Relaxed point defects in ZnCO3 (R-3c)

Each is one defect in a periodic cell, named by the atoms that it adds and removes. Nearby atoms may have rearranged, and its site needn't be the most stable one. Unless it was free, the lattice is the bulk crystal's, which may come from another functional.

One interstitial Zn atom (C22O66Zn23, charge +2), loosely relaxed in r2SCAN:
111
Lattice="-2.3253 -1.3425 9.9716 -9.3013 2.6851 -4.9858 2.3253 -9.3977 -4.9858" pbc="T T T"
Zn -6.99 -4.055 -7.485
C -7.002 -6.725 -6.252
O -5.71 -6.741 -6.276
C -2.303 -6.715 -6.26
O -5.279 -3.809 -6.265
O -8.021 -2.707 -6.266
O -2.967 -7.821 -6.248
O -7.63 -5.602 -6.238
Zn -4.65 -5.522 -5.102
Zn -7.108 -1.281 -5.1
O 0.653 -9.171 -3.762
O -4.014 -6.945 -3.753
O 0.674 -6.94 -3.758
O -6.326 -5.101 -3.777
O -3.574 -4.202 -3.832
C -7.059 -4.056 -3.786
C -2.265 -4.096 -3.787
O -6.499 -2.869 -3.831
Zn -4.656 -2.7 -3.833
O -8.664 -1.11 -3.752
O -5.899 -0.043 -3.772
O -8.64 1.125 -3.755
C -4.676 -8.053 -3.742
O -1.268 -8.027 -3.727
C 0.024 -8.048 -3.75
O -1.596 -5.177 -3.733
O -8.331 -4.094 -3.731
C -9.293 0.017 -3.743
Zn -7.002 -6.712 -2.518
Zn -2.34 -6.718 -2.489
Zn -9.288 -2.687 -2.487
Zn -6.969 1.344 -2.535
O -1.052 -9.41 -1.279
O -2.979 -8.273 -1.269
O -5.284 -6.557 -1.295
O -0.664 -6.492 -1.265
O -8.013 -5.377 -1.258
C -0.009 -5.385 -1.275
O -0.637 -4.258 -1.263
O -0.97 -1.282 -1.287
O -7.702 -0.198 -1.281
O -9.976 1.564 -1.256
C -4.672 -5.441 -1.242
O -3.401 -5.329 -1.247
O -5.418 -4.362 -1.201
Zn -4.64 -2.671 -1.23
O -2.805 -2.505 -1.193
O -7.573 -2.439 -1.241
C -7.036 -1.281 -1.23
C -2.242 -1.319 -1.234
O -5.728 -1.169 -1.187
O -2.975 -0.274 -1.242
Zn -4.653 -8.057 -0.015
Zn -0.046 -8.087 -0.046
Zn -9.267 -8.024 0.004
Zn -9.346 0.015 0.008
Zn -7.094 -4.098 0.081
Zn -2.198 -4.089 0.087
Zn -4.654 0.147 0.084
O 0.644 -9.616 1.23
O -1.689 -7.854 1.226
O -6.327 -7.841 1.235
O -8.255 -6.707 1.242
C -6.967 -6.724 1.243
O -3.607 -6.714 1.214
C -2.319 -6.737 1.233
O -6.309 -5.613 1.242
O -4.002 -3.799 1.242
C -9.325 -2.673 1.239
O -5.945 -2.696 1.249
O -1.281 -2.663 1.249
O -8.667 -1.567 1.224
O -4.017 -1.56 1.242
O -6.358 0.227 1.247
O -8.287 1.358 1.237
O -1.659 -5.625 1.262
O -8.691 -3.801 1.262
C -4.654 -2.684 1.287
Zn -2.306 -9.398 2.482
Zn -4.62 -5.408 2.474
Zn -7.01 -1.314 2.469
Zn -2.306 -1.325 2.476
O -0.646 -9.176 3.72
O -3.343 -8.071 3.72
C -0.003 -8.062 3.719
O -5.272 -6.939 3.707
O -0.635 -6.939 3.723
O -2.959 -5.154 3.728
C -6.967 -4.028 3.658
O -5.675 -4.02 3.701
C -2.302 -4.047 3.714
O -1.016 -4.048 3.725
O -7.628 -2.918 3.706
O -2.935 -2.919 3.689
O -9.966 -1.091 3.693
O -5.319 -1.105 3.707
C -9.306 0.022 3.721
O -8.019 -0.008 3.74
C -4.665 0.008 3.708
O -9.938 1.139 3.728
Zn -4.52 -2.615 4.872
Zn -2.282 -6.731 4.954
O -1.309 -5.356 6.214
O -4.053 -4.281 6.191
O -1.693 -2.454 6.216
O -6.204 -2.359 6.151
C -6.952 -1.281 6.194
O -3.617 -1.333 6.211
C -2.326 -1.331 6.218
O -6.349 -0.161 6.249
Zn -2.332 -4.025 7.438

One interstitial Zn atom (C22O66Zn23, charge +1, atomic moments summing to 0.7 μB), loosely relaxed in r2SCAN:
111
Lattice="-2.3253 -1.3425 9.9716 -9.3013 2.6851 -4.9858 2.3253 -9.3977 -4.9858" pbc="T T T"
Zn -6.985 -4.047 -7.489
C -6.999 -6.726 -6.254
O -5.707 -6.747 -6.282
C -2.299 -6.737 -6.275
O -5.277 -3.817 -6.327
O -8.042 -2.689 -6.321
O -2.958 -7.846 -6.24
O -7.625 -5.601 -6.239
Zn -4.661 -5.5 -5.135
Zn -7.08 -1.278 -5.129
O -6.515 -2.906 -4.055
O -3.538 -4.194 -4.046
C -7.065 -4.061 -3.86
C -2.262 -4.095 -3.855
O 0.648 -9.176 -3.762
O -4.017 -6.925 -3.762
O 0.678 -6.944 -3.762
O -6.327 -5.106 -3.763
O -8.34 -4.105 -3.753
O -8.645 -1.121 -3.759
O -5.905 -0.044 -3.752
O -8.626 1.117 -3.751
C 0.025 -8.05 -3.748
C -4.679 -8.034 -3.73
O -1.267 -8.024 -3.722
O -1.582 -5.174 -3.749
Zn -4.66 -2.696 -3.651
C -9.275 0.005 -3.727
Zn -6.995 -6.688 -2.521
Zn -2.347 -6.691 -2.492
Zn -9.269 -2.698 -2.491
Zn -6.954 1.312 -2.523
Zn -4.637 -2.674 -1.369
O -1.039 -9.394 -1.273
O -2.964 -8.25 -1.259
O -5.271 -6.568 -1.29
O -0.675 -6.484 -1.268
O -8.01 -5.373 -1.257
C -0.025 -5.373 -1.293
O -3.396 -5.326 -1.266
O -0.657 -4.248 -1.259
O -7.574 -2.445 -1.268
O -0.96 -1.267 -1.269
O -2.974 -0.268 -1.257
O -7.72 -0.201 -1.268
O -9.977 1.566 -1.253
C -4.671 -5.442 -1.178
C -7.041 -1.281 -1.167
C -2.235 -1.312 -1.16
O -5.391 -4.386 -0.987
O -2.786 -2.466 -0.966
O -5.765 -1.176 -0.975
Zn -4.655 -8.057 -0.017
Zn -0.052 -8.077 -0.045
Zn -9.259 -8.03 0.008
Zn -9.349 0.02 0.013
Zn -7.076 -4.08 0.1
Zn -2.221 -4.09 0.115
Zn -4.638 0.123 0.117
O 0.638 -9.617 1.228
O -6.343 -7.863 1.225
O -1.695 -7.856 1.234
O -8.265 -6.72 1.236
C -6.974 -6.742 1.243
O -3.607 -6.704 1.212
C -2.321 -6.737 1.24
O -8.705 -3.8 1.228
C -9.33 -2.667 1.22
O -8.665 -1.566 1.211
O -8.291 1.372 1.237
O -6.321 -5.636 1.259
O -1.655 -5.627 1.269
O -3.983 -3.79 1.311
O -5.936 -2.703 1.288
C -4.647 -2.683 1.325
O -1.258 -2.68 1.302
O -4.02 -1.553 1.31
O -6.359 0.253 1.292
Zn -2.311 -9.422 2.484
Zn -4.633 -5.396 2.481
Zn -6.995 -1.321 2.469
Zn -2.31 -1.336 2.484
C -6.977 -4.03 3.627
O -7.646 -2.926 3.64
O -0.641 -9.178 3.721
O -3.337 -8.089 3.716
C 0.002 -8.065 3.718
O -5.268 -6.968 3.658
O -0.636 -6.944 3.717
O -2.96 -5.156 3.743
C -2.297 -4.053 3.731
O -1.013 -4.061 3.734
O -5.688 -4.012 3.663
O -2.923 -2.921 3.723
O -9.975 -1.087 3.681
O -5.307 -1.079 3.688
C -9.31 0.023 3.711
O -8.025 -0.015 3.739
C -4.655 0.028 3.706
O -9.938 1.142 3.717
Zn -4.545 -2.632 4.845
Zn -2.277 -6.743 4.948
O -6.231 -2.328 5.937
C -6.955 -1.274 6.129
O -1.313 -5.345 6.203
O -4.056 -4.273 6.216
O -1.692 -2.453 6.22
O -3.621 -1.339 6.207
C -2.331 -1.332 6.217
O -6.357 -0.148 6.241
Zn -2.362 -4.018 7.437

One interstitial C atom (C23O66Zn22, charge +4), loosely relaxed in r2SCAN:
111
Lattice="-2.3253 -1.3425 9.9716 -9.3013 2.6851 -4.9858 2.3253 -9.3977 -4.9858" pbc="T T T"
Zn -6.957 -6.688 -9.938
Zn -6.993 -4.068 -7.531
O -2.957 -7.819 -6.311
O -5.744 -6.74 -6.283
C -2.289 -6.72 -6.291
O -5.29 -3.822 -6.265
O -8.03 -2.745 -6.279
C -7.036 -6.716 -6.242
O -7.64 -5.577 -6.194
Zn -4.612 -5.524 -5.229
Zn -7.13 -1.331 -5.211
O 0.615 -9.11 -3.767
C -4.68 -8.019 -3.752
C -0.02 -7.991 -3.767
O -4.01 -6.908 -3.801
O 0.627 -6.876 -3.784
O -6.141 -5.163 -3.762
O -8.639 -1.152 -3.8
O -6.037 -0.157 -3.758
C -9.275 -0.022 -3.77
O -8.634 1.092 -3.769
O -5.966 -8.017 -3.748
O -1.314 -7.966 -3.748
O -1.987 -4.978 -3.74
C -6.819 -4.154 -3.74
O -7.987 -3.847 -3.749
C -2.315 -3.815 -3.738
O -3.914 -3.727 -3.703
O -5.941 -2.77 -3.718
C -4.655 -2.664 -3.723
O -4.094 -1.49 -3.711
Zn -7.013 -6.811 -2.459
Zn -9.278 -2.641 -2.452
Zn -7.048 1.363 -2.488
Zn -2.4 -6.736 -2.449
O -5.28 -6.55 -1.301
O -0.684 -6.501 -1.288
C -9.262 -5.378 -1.306
O -7.972 -5.371 -1.324
C -0.02 -5.397 -1.312
O -3.408 -5.319 -1.268
O -0.643 -4.27 -1.336
O -7.548 -2.436 -1.264
O -0.969 -1.276 -1.284
O -2.985 -0.291 -1.265
O -7.708 -0.195 -1.276
O -10.012 1.58 -1.264
O -3.003 -8.287 -1.23
C -4.684 -5.427 -1.234
O -5.428 -4.355 -1.162
O -2.786 -2.521 -1.167
C -7.026 -1.272 -1.22
C -2.242 -1.331 -1.227
O -5.722 -1.15 -1.152
Zn -4.641 -2.665 -1.105
Zn -0.084 -8.134 -0.122
Zn -4.656 -8.043 -0.016
Zn -9.347 0.023 0.003
Zn -7.089 -4.12 0.1
Zn -2.194 -4.123 0.075
Zn -4.679 0.156 0.09
O 0.635 -9.582 1.227
O -1.648 -7.894 1.212
C -6.94 -6.755 1.249
O -3.575 -6.764 1.218
C -2.285 -6.776 1.227
O -8.229 -6.735 1.245
O -6.289 -5.644 1.243
O -8.724 -3.806 1.224
C -9.357 -2.677 1.222
O -1.261 -2.704 1.233
O -8.701 -1.571 1.225
O -4.028 -1.565 1.247
O -6.3 -7.881 1.257
O -1.625 -5.664 1.252
O -3.993 -3.801 1.262
O -5.952 -2.71 1.275
C -4.66 -2.693 1.307
O -6.366 0.261 1.267
Zn -7.033 -1.319 2.449
Zn -2.294 -1.331 2.412
Zn -2.244 -9.439 2.544
Zn -4.597 -5.391 2.454
O -0.596 -6.941 3.65
O -0.608 -9.172 3.74
O -3.327 -8.077 3.69
O -5.232 -6.925 3.709
O -1.006 -4.054 3.743
C -6.972 -4.041 3.675
O -5.682 -4.038 3.725
C -2.288 -4.046 3.72
O -7.628 -2.929 3.709
O -2.907 -2.917 3.653
O -9.949 -1.096 3.689
O -5.363 -1.116 3.708
C -4.695 -0.008 3.701
O -3.413 -0.034 3.654
O -2.967 -5.144 3.77
C -9.288 0.012 3.76
O -8.004 -0.024 3.805
O -9.932 1.119 3.779
Zn -4.503 -2.572 4.746
Zn -2.23 -6.723 4.866
O -1.349 -5.357 6.206
O -4.081 -4.07 6.202
O -1.694 -2.421 6.214
C -7.14 -1.439 6.239
O -3.63 -1.311 6.165
C -2.335 -1.304 6.199
O -6.317 -0.544 6.236
Zn -2.26 -3.967 7.476

One interstitial C atom (C23O66Zn22, charge +3, atomic moments summing to 0.8 μB), loosely relaxed in r2SCAN:
111
Lattice="-2.3253 -1.3425 9.9716 -9.3013 2.6851 -4.9858 2.3253 -9.3977 -4.9858" pbc="T T T"
Zn -6.985 -4.058 -7.517
O -2.955 -7.828 -6.285
O -5.727 -6.745 -6.28
C -2.297 -6.723 -6.275
O -5.284 -3.82 -6.305
O -8.027 -2.716 -6.278
C -7.018 -6.719 -6.243
O -7.624 -5.58 -6.2
Zn -4.635 -5.505 -5.191
Zn -7.094 -1.301 -5.195
O -5.991 -2.841 -3.856
O -4.118 -1.442 -3.85
O 0.621 -9.112 -3.765
C -0.012 -7.993 -3.758
O -4.011 -6.917 -3.786
O 0.631 -6.876 -3.772
O -7.98 -3.861 -3.753
O -3.848 -3.754 -3.845
O -8.64 -1.143 -3.796
C -9.269 -0.01 -3.761
O -8.624 1.103 -3.763
O -5.968 -8.019 -3.745
C -4.682 -8.025 -3.741
O -1.306 -7.966 -3.737
O -6.132 -5.136 -3.728
O -1.974 -4.974 -3.737
C -6.76 -4.06 -3.749
C -2.412 -3.821 -3.743
O -6.028 -0.181 -3.722
C -4.658 -2.678 -3.512
Zn -7.005 -6.75 -2.489
Zn -2.395 -6.719 -2.453
Zn -9.262 -2.657 -2.475
Zn -7.011 1.348 -2.49
Zn -4.651 -2.679 -1.358
O -5.275 -6.571 -1.274
O -0.673 -6.496 -1.276
C -9.28 -5.373 -1.295
O -7.99 -5.365 -1.301
C -0.017 -5.385 -1.298
O -3.408 -5.321 -1.266
O -0.648 -4.263 -1.311
O -7.545 -2.437 -1.277
O -0.969 -1.273 -1.263
O -2.99 -0.292 -1.272
O -7.709 -0.195 -1.255
O -10 1.579 -1.263
O -2.99 -8.287 -1.223
C -4.683 -5.445 -1.21
C -7.025 -1.272 -1.203
C -2.243 -1.329 -1.207
O -5.416 -4.371 -1.115
O -2.799 -2.507 -1.111
O -5.727 -1.156 -1.103
Zn -0.041 -8.099 -0.086
Zn -4.649 -8.1 -0.001
Zn -9.27 -8.028 0.025
Zn -9.356 0.024 0.008
Zn -7.071 -4.097 0.106
Zn -2.209 -4.107 0.099
Zn -4.66 0.134 0.119
O 0.633 -9.586 1.224
O -1.648 -7.892 1.219
C -6.943 -6.757 1.244
O -3.578 -6.77 1.222
C -2.289 -6.776 1.231
O -8.233 -6.738 1.241
O -6.291 -5.649 1.24
O -8.729 -3.806 1.211
C -9.36 -2.676 1.214
O -8.699 -1.573 1.214
O -6.303 -7.883 1.251
O -1.632 -5.661 1.253
O -3.991 -3.8 1.257
O -5.941 -2.7 1.251
C -4.65 -2.688 1.284
O -1.254 -2.696 1.251
O -4.016 -1.561 1.255
O -6.366 0.256 1.282
Zn -2.299 -1.332 2.425
Zn -2.267 -9.438 2.523
Zn -4.608 -5.394 2.454
Zn -7.016 -1.33 2.454
C -6.972 -4.038 3.645
O -0.622 -9.171 3.739
O -3.333 -8.08 3.701
O -5.253 -6.937 3.711
O -0.614 -6.936 3.659
O -1.01 -4.059 3.733
O -5.682 -4.029 3.678
C -2.293 -4.043 3.72
O -7.635 -2.93 3.662
O -2.912 -2.913 3.671
O -9.971 -1.088 3.675
O -5.333 -1.114 3.711
C -9.303 0.018 3.737
C -4.671 -0.003 3.712
O -3.388 -0.02 3.673
O -9.931 1.134 3.748
O -2.97 -5.143 3.766
O -8.018 -0.035 3.789
Zn -4.533 -2.612 4.772
Zn -2.268 -6.718 4.892
O -1.351 -5.356 6.203
O -4.117 -4.078 6.24
O -1.7 -2.424 6.213
C -7.106 -1.517 6.228
O -3.634 -1.313 6.172
C -2.341 -1.306 6.2
O -6.332 -0.549 6.228
Zn -2.312 -3.983 7.458

O in place of one Zn atom (C22O67Zn21, charge -2), loosely relaxed in r2SCAN:
110
Lattice="-2.3253 -1.3425 9.9716 -9.3013 2.6851 -4.9858 2.3253 -9.3977 -4.9858" pbc="T T T"
Zn -7.048 -4.071 -7.538
O -2.952 -7.798 -6.252
C -2.311 -6.679 -6.264
O -8.01 -2.722 -6.264
C -6.948 -6.728 -6.182
O -5.654 -6.738 -6.202
O -7.577 -5.602 -6.199
O -5.268 -3.788 -6.208
Zn -4.645 -5.361 -4.99
Zn -6.917 -1.378 -5.037
O -1.471 -7.799 -3.863
O -1.705 -5.085 -3.758
O -3.638 -3.983 -3.759
C -2.344 -3.973 -3.775
O -8.602 -1.386 -3.795
O -4.009 -1.123 -3.764
C -4.662 -8.046 -3.738
C -0.175 -7.854 -3.713
O -4.041 -6.917 -3.744
O 0.522 -6.751 -3.733
O -6.313 -5.185 -3.717
O -8.253 -4.093 -3.745
C -6.964 -4.077 -3.736
O -6.329 -2.951 -3.744
O -5.943 -0.007 -3.714
O -8.603 0.786 -3.619
O -9.487 1.917 -3.605
O 0.387 -8.934 -3.542
Zn -2.387 -6.672 -2.49
Zn -9.29 -2.812 -2.46
Zn -4.658 -2.668 -2.495
Zn -6.929 1.401 -2.478
Zn -7.05 -6.748 -2.428
O -1.088 -1.377 -1.421
O -2.993 -8.275 -1.256
O -5.312 -6.497 -1.261
C -4.686 -5.379 -1.263
O -3.388 -5.374 -1.275
C 0.002 -5.394 -1.268
O -5.314 -4.26 -1.256
O -0.634 -4.274 -1.283
C -2.332 -1.371 -1.299
O -3 -0.249 -1.251
O -1.044 -9.378 -1.247
O -0.658 -6.501 -1.242
O -8.019 -5.351 -1.228
O -7.598 -2.465 -1.222
O -3.022 -2.485 -1.238
C -6.961 -1.342 -1.237
O -5.672 -1.33 -1.242
O -7.612 -0.233 -1.249
O -9.936 1.573 -1.071
Zn -2.365 -4.076 -0.08
Zn -4.697 -8.083 0.004
Zn 0.008 -8.099 -0.026
Zn -6.987 -4.042 0.03
Zn -9.295 0 0.028
Zn -4.6 0.035 0.02
O -1.689 -7.866 1.22
C -2.327 -6.752 1.218
O -3.619 -6.737 1.207
O -6.226 -5.565 1.197
O -1.684 -5.638 1.229
O -3.988 -3.786 1.217
O -1.256 -2.962 1.2
C 0.005 -3.005 1.235
C -4.61 -2.655 1.235
O -5.902 -2.644 1.243
O -3.946 -1.552 1.241
O -8.63 -1.54 1.248
O -6.318 0.245 1.232
O 0.635 -9.627 1.258
O -6.35 -7.801 1.252
C -6.967 -6.645 1.282
O -8.664 -3.767 1.266
C -9.296 -2.648 1.255
O -8.268 1.325 1.273
O -8.204 -6.563 1.378
Zn -2.057 -1.297 2.326
Zn -4.619 -5.356 2.446
Zn -2.295 -9.448 2.539
Zn -6.954 -1.321 2.493
O -0.653 -9.143 3.634
O -2.902 -2.865 3.638
O -9.919 1.046 3.605
C -0.022 -8.071 3.731
O -3.354 -8.009 3.666
O -5.292 -6.909 3.727
O -2.954 -5.1 3.705
C -6.942 -4.029 3.737
O -5.65 -4.021 3.716
C -2.286 -3.989 3.684
O -0.996 -4.034 3.711
O -7.584 -2.908 3.73
O -5.292 -1.106 3.723
C -9.288 -0.026 3.717
C -4.644 0.019 3.731
O -0.642 -6.91 3.783
O -9.918 -1.173 3.751
O -7.979 -0.06 3.789
Zn -2.341 -6.648 4.949
Zn -4.611 -2.642 4.929
O -1.281 -5.308 6.233
O -4.024 -4.206 6.167
O -1.707 -2.463 6.187
C -6.976 -1.349 6.238
O -3.626 -1.327 6.17
C -2.337 -1.341 6.208
O -6.333 -0.235 6.248
Zn -2.303 -3.977 7.505

O in place of one Zn atom (C22O67Zn21, charge -4), loosely relaxed in r2SCAN:
110
Lattice="-2.3253 -1.3425 9.9716 -9.3013 2.6851 -4.9858 2.3253 -9.3977 -4.9858" pbc="T T T"
Zn -7.045 -4.078 -7.526
C -2.324 -6.69 -6.256
O -2.973 -7.804 -6.25
O -8.013 -2.709 -6.247
O -5.684 -6.761 -6.077
C -6.972 -6.714 -6.125
O -7.572 -5.575 -6.091
O -5.29 -3.769 -6.133
Zn -4.668 -5.377 -4.975
Zn -7.001 -1.326 -4.976
O -1.34 -7.993 -3.805
O -1.687 -5.17 -3.77
C -2.328 -4.05 -3.779
O -8.684 -1.23 -3.8
C -4.634 -8.066 -3.732
O -3.996 -6.939 -3.736
O 0.602 -6.872 -3.722
O -6.332 -5.156 -3.67
O -3.624 -4.052 -3.74
O -8.271 -4.047 -3.73
C -6.98 -4.044 -3.707
O -6.342 -2.922 -3.714
O -4.003 -1.149 -3.741
O -5.934 -0.026 -3.692
C -0.035 -8.017 -3.618
C -9.289 -0.067 -3.629
O 0.581 -9.059 -3.354
O -8.669 0.962 -3.339
Zn -2.332 -6.739 -2.504
Zn -4.658 -2.71 -2.477
Zn -6.983 1.42 -2.51
Zn -7.065 -6.707 -2.412
O -1.162 -1.39 -1.678
C -2.364 -1.377 -1.389
O -1.066 -9.38 -1.252
O -3.015 -8.285 -1.258
O -5.282 -6.498 -1.274
O -0.651 -6.502 -1.253
C -4.642 -5.383 -1.253
O -3.348 -5.377 -1.255
C -0.002 -5.385 -1.275
O -7.998 -5.307 -1.251
O -0.646 -4.271 -1.303
O -3.016 -0.242 -1.277
O -5.285 -4.264 -1.239
O -7.601 -2.47 -1.223
O -3.053 -2.488 -1.208
C -6.956 -1.353 -1.2
O -5.665 -1.353 -1.225
O -7.587 -0.238 -1.159
O -9.971 1.589 -1.165
Zn -4.71 -8.079 -0.005
Zn -0.008 -8.078 -0.006
Zn -6.994 -4.077 0.02
Zn -2.302 -3.983 -0.025
Zn -9.289 0.014 0.002
Zn -4.589 0.016 -0.004
O 0.676 -9.661 1.147
O -1.716 -7.818 1.139
O -3.636 -6.703 1.217
C -2.345 -6.704 1.186
O -6.24 -5.573 1.203
O -1.699 -5.586 1.211
O -4.011 -3.794 1.232
O -5.949 -2.685 1.248
C -4.656 -2.677 1.247
O -1.296 -2.739 1.235
O -8.646 -1.563 1.247
O -6.27 -7.824 1.272
O -8.649 -3.793 1.299
C -9.295 -2.68 1.267
O -4.019 -1.56 1.268
O -6.288 0.225 1.251
O -8.238 1.317 1.254
C -6.921 -6.687 1.399
O -8.116 -6.683 1.713
Zn -2.246 -1.353 2.413
Zn -2.317 -9.476 2.51
Zn -0.001 -5.371 2.484
Zn -4.64 -5.349 2.472
Zn -6.965 -1.322 2.498
O -0.621 -8.997 3.284
O -9.89 1.001 3.365
C -0.005 -7.977 3.604
C -9.271 -0.041 3.621
O -3.362 -8.033 3.686
O -5.295 -6.911 3.74
O -2.956 -5.138 3.71
O -5.674 -4.008 3.737
C -2.319 -4.015 3.7
O -1.029 -4.01 3.717
O -2.97 -2.904 3.665
O -9.907 -1.189 3.724
O -5.306 -1.124 3.735
C -4.67 0.005 3.731
O -0.613 -6.817 3.794
C -6.971 -4.011 3.778
O -7.61 -2.89 3.765
O -7.964 -0.073 3.798
O -0.015 -10.66 4.985
Zn -2.29 -6.741 4.97
Zn -4.634 -2.688 4.97
O -4.007 -4.291 6.137
O -1.725 -2.494 6.089
C -2.326 -1.355 6.12
O -3.615 -1.311 6.083
O -1.284 -5.358 6.238
O -6.321 -0.257 6.247
C -6.973 -1.37 6.252
Zn -2.251 -3.991 7.509

O in place of one Zn atom (C22O67Zn21, charge -1, atomic moments summing to 0.9 μB), loosely relaxed in r2SCAN:
110
Lattice="-2.3253 -1.3425 9.9716 -9.3013 2.6851 -4.9858 2.3253 -9.3977 -4.9858" pbc="T T T"
Zn -7.009 -4.02 -7.454
O -2.929 -7.817 -6.197
C -6.956 -6.716 -6.215
O -5.664 -6.727 -6.187
C -2.296 -6.691 -6.215
O -5.277 -3.781 -6.168
O -8.015 -2.69 -6.203
O -7.59 -5.605 -6.134
Zn -4.662 -5.364 -4.966
Zn -6.909 -1.333 -5.026
O -9.157 2.019 -4.484
C -4.652 -8.056 -3.757
O -1.337 -7.979 -3.763
C -2.331 -4.031 -3.762
O -8.552 1.001 -3.827
O -4.014 -6.934 -3.74
O 0.625 -6.907 -3.705
O -6.338 -5.133 -3.698
O -1.685 -5.146 -3.732
O -8.278 -4.027 -3.711
C -6.987 -4.024 -3.713
O -3.623 -4.031 -3.742
O -6.35 -2.899 -3.729
O -8.671 -1.188 -3.709
O -4.016 -1.117 -3.742
O -5.946 0.009 -3.707
C -0.036 -8.026 -3.649
O 0.56 -9.114 -3.471
Zn -7.032 -6.714 -2.458
Zn -2.346 -6.722 -2.491
Zn -4.661 -2.689 -2.491
Zn -6.874 1.408 -2.415
O -1.114 -1.397 -1.551
O -5.316 -6.5 -1.264
C -4.678 -5.387 -1.261
O -3.384 -5.391 -1.269
O -5.306 -4.264 -1.251
C -2.344 -1.379 -1.337
C -6.975 -1.332 -1.255
O -7.623 -0.212 -1.288
O -9.914 1.558 -1.322
O -1.072 -9.362 -1.21
O -3.015 -8.271 -1.228
O -0.65 -6.488 -1.23
O -8.013 -5.37 -1.212
C -0.006 -5.373 -1.222
O -0.642 -4.253 -1.216
O -3.038 -2.487 -1.225
O -7.623 -2.445 -1.234
O -5.689 -1.327 -1.246
O -2.987 -0.248 -1.244
Zn -2.394 -4.063 -0.067
Zn -4.719 -8.06 0.009
Zn -0.012 -8.061 0.023
Zn -6.99 -4.064 0.016
Zn -9.294 0.013 -0.015
Zn -4.59 0 0.02
O 0.663 -9.637 1.184
O -1.689 -7.818 1.243
O -3.624 -6.711 1.236
C -2.335 -6.709 1.238
O -6.255 -5.585 1.22
O -1.692 -5.585 1.239
O -4.008 -3.802 1.232
C -0.057 -2.83 1.203
O -5.94 -2.687 1.24
C -4.652 -2.686 1.245
O -1.292 -2.701 1.182
O -8.649 -1.547 1.229
O -6.319 0.23 1.229
O -8.26 1.338 1.21
O -6.353 -7.822 1.267
C -6.975 -6.669 1.336
O -8.652 -3.777 1.28
C -9.293 -2.664 1.251
O -4.008 -1.57 1.269
O -8.208 -6.618 1.518
Zn -2.292 -9.444 2.532
Zn -4.641 -5.372 2.493
Zn -6.957 -1.331 2.484
Zn -2.372 -1.292 2.537
Zn -0.034 -5.456 2.569
O -9.911 1.039 3.492
O -0.639 -9.16 3.603
C -0.016 -8.084 3.733
O -3.34 -8.026 3.732
O -2.953 -5.138 3.727
O -5.659 -4.024 3.738
C -2.321 -4.018 3.701
O -1.031 -4.007 3.694
O -7.586 -2.901 3.737
O -2.973 -2.905 3.678
O -9.919 -1.171 3.719
O -5.304 -1.11 3.746
C -9.279 -0.028 3.656
O -5.287 -6.93 3.751
O -0.638 -6.93 3.811
C -6.948 -4.023 3.759
O -7.979 -0.057 3.766
C -4.682 0.02 3.764
Zn -2.306 -6.728 5.011
Zn -4.651 -2.677 4.984
O -1.707 -2.47 6.109
O -3.616 -1.317 6.146
O -1.283 -5.349 6.235
O -4.013 -4.266 6.166
C -2.328 -1.343 6.154
C -6.978 -1.338 6.252
O -6.333 -0.226 6.265
Zn -2.295 -4.01 7.45
